Relaxed surfaces of Zr3Te (I-4)

Miller indices refer to the conventional cell with roughly a = 11.4 Å, c = 5.7 Å. A slab's termination, or an adsorbate's site, needn't be the most stable one. Unless it was free, the lattice is the bulk crystal's, which may come from another functional.

A (110) slab (4 Te and 12 Zr atoms), relaxed in r2SCAN:
16
Lattice="5.6647 0 0 2.8324 8.0549 0 0 0 21.4883" pbc="T T F"
Te 4.086 6.111 7.652
Zr 5.809 3.776 7.88
Zr 6.959 6.63 7.949
Zr 1.457 0.914 8.329
Te 4.266 1.438 8.487
Zr 2.671 3.931 9.239
Zr 2.868 7.248 10.457
Zr 5.874 5.522 10.588
Zr 5.874 2.533 10.901
Zr 2.868 0.807 11.032
Zr 2.671 4.124 12.249
Te 4.266 6.617 13.002
Zr 7.122 7.141 13.159
Zr 1.294 1.425 13.539
Zr 5.809 4.279 13.608
Te 4.086 1.944 13.836

A (110) slab with H added as an adsorbate (1 H, 4 Te and 12 Zr atoms), relaxed in r2SCAN with the first 8 atoms held:
17
Lattice="5.6647 0 0 2.8324 8.0549 0 0 0 21.4883" pbc="T T F"
Te 4.086 6.111 6.402
Zr 5.809 3.776 6.63
Zr 6.959 6.63 6.699
Zr 1.457 0.914 7.079
Te 4.266 1.438 7.237
Zr 2.671 3.931 7.989
Zr 2.868 7.248 9.207
Zr 5.874 5.522 9.338
Zr 5.855 2.535 9.662
Zr 2.838 0.779 9.767
Zr 2.688 4.095 10.96
Te 4.262 6.616 11.711
Zr 7.114 7.146 12.037
Zr 1.321 1.407 12.292
Zr 5.822 4.318 12.408
Te 4.129 1.955 12.519
H 6.843 5.707 13.399

A (001) slab (16 Te and 48 Zr atoms), relaxed in r2SCAN with the first 24 atoms held:
64
Lattice="11.3914 0 0 0 11.3914 0 0 0 26.1826" pbc="T T F"
Zr 1.611 0.223 11.549
Te 3.288 5.32 11.542
Te 8.103 6.071 11.542
Zr 9.78 11.168 11.549
Te 11.016 2.407 11.808
Zr 5.919 4.085 11.801
Zr 5.472 7.307 11.801
Te 0.375 8.984 11.808
Zr 4.758 1.175 12.873
Zr 6.633 10.217 12.873
Zr 8.17 2.114 13.018
Zr 3.222 9.277 13.018
Zr 2.114 3.222 13.165
Zr 9.277 8.17 13.165
Zr 10.217 4.758 13.31
Zr 1.175 6.633 13.31
Te 2.407 0.375 14.374
Zr 4.085 5.472 14.382
Zr 7.307 5.919 14.382
Te 8.984 11.016 14.374
Zr 11.168 1.611 14.633
Te 6.071 3.288 14.641
Te 5.32 8.103 14.641
Zr 0.223 9.78 14.633
Zr 1.911 3.705 7.635
Zr 9.481 7.686 7.635
Zr 10.335 4.72 7.876
Zr 1.056 6.671 7.876
Te 9.02 0.355 8.706
Te 2.371 11.036 8.706
Te 6.09 3.373 8.825
Zr 3.925 5.389 8.784
Zr 7.466 6.002 8.784
Te 5.301 8.019 8.825
Zr 0.297 1.729 9.033
Zr 11.094 9.662 9.033
Zr 3.471 2.38 10.145
Zr 8.912 3.442 10.115
Zr 2.479 7.95 10.115
Zr 7.92 9.012 10.145
Zr 0.892 4.578 10.233
Zr 10.499 6.814 10.233
Zr 6.796 1.023 10.595
Zr 4.595 10.369 10.595
Zr 1.023 4.595 15.588
Zr 10.369 6.796 15.588
Zr 6.814 0.892 15.949
Zr 4.578 10.499 15.949
Zr 9.012 3.471 16.038
Zr 2.38 7.92 16.038
Zr 3.442 2.479 16.068
Zr 7.95 8.912 16.068
Zr 9.662 0.297 17.15
Zr 1.729 11.094 17.15
Zr 6.002 3.925 17.398
Te 3.373 5.301 17.357
Te 8.019 6.09 17.357
Zr 5.389 7.466 17.398
Te 0.355 2.371 17.477
Te 11.036 9.02 17.477
Zr 4.72 1.056 18.306
Zr 6.671 10.335 18.306
Zr 7.686 1.911 18.548
Zr 3.705 9.481 18.548
